ScAlSe3 (P3m1)

ScAlSe3 was built from ScInSe3 (P3m1; itself a randomly generated crystal) by replacing In by Al.

PBE+D3(BJ): plane-wave DFT (VASP), gave the structure
G0W0@PBE: many-body GW (VASP), at the PBE+D3(BJ) geometry
PET-OMat-S+D3(BJ): machine-learned potential, relaxed for itself

Computing times, on virtual CPUs of a shared server
Method | k-points | One run
PBE+D3(BJ) (VASP) | 7×7×3 | not given
r2SCAN (GPAW) | 7×7×3 | 82 s on 2 CPUs
HSE06 (PySCF) | 4×4×2 | not given
G0W0@PBE (VASP) | 3×3×1 | not given
PET-OMat-S+D3(BJ) | n/a | under 1 s on 1 CPU
One run is the wall time to compute the 5-atom cell from scratch, at fixed geometry with those k-points, plus any analysis of its bands, orbitals and charges, which differs between methods.

The G0W0@PBE gap is rough, as its k-mesh is coarse.

Property | PBE+D3(BJ) | G0W0@PBE | PET-OMat-S+D3(BJ)
Band gap (eV) | 1.28 | 2.38 | n/a
Formation energy (eV/atom) | −1.243 | n/a | −1.245
Volume per atom (Å³) | 24.03 | n/a | 23.98
Mean static permittivity | 12.4 | n/a | n/a
Bulk modulus (GPa) | 39 | n/a | 40

In PBE+D3(BJ) the gap is nearly direct; the valence edge is mainly Se p; the conduction edge is mainly Sc d.

At 0 K, PBE+D3(BJ) finds no imaginary vibration at the zone centre.

data_ScAlSe3
_symmetry_space_group_name_H-M 'P3m1'
_symmetry_Int_Tables_number 156
_cell_length_a 3.837
_cell_length_b 3.837
_cell_length_c 9.423
_cell_angle_alpha 90
_cell_angle_beta 90
_cell_angle_gamma 120
loop_
_atom_site_label
_atom_site_fract_x
_atom_site_fract_y
_atom_site_fract_z
Sc1 0.3333 0.6667 0.1779
Se1 0.6667 0.3333 0.0302
Se2 0 0 0.3511
Se3 0.3333 0.6667 0.7103
Al1 0 0 0.5981

Sc has 6 Se at 2.62 to 2.75 Å; Al has 4 Se at 2.33 to 2.45 Å.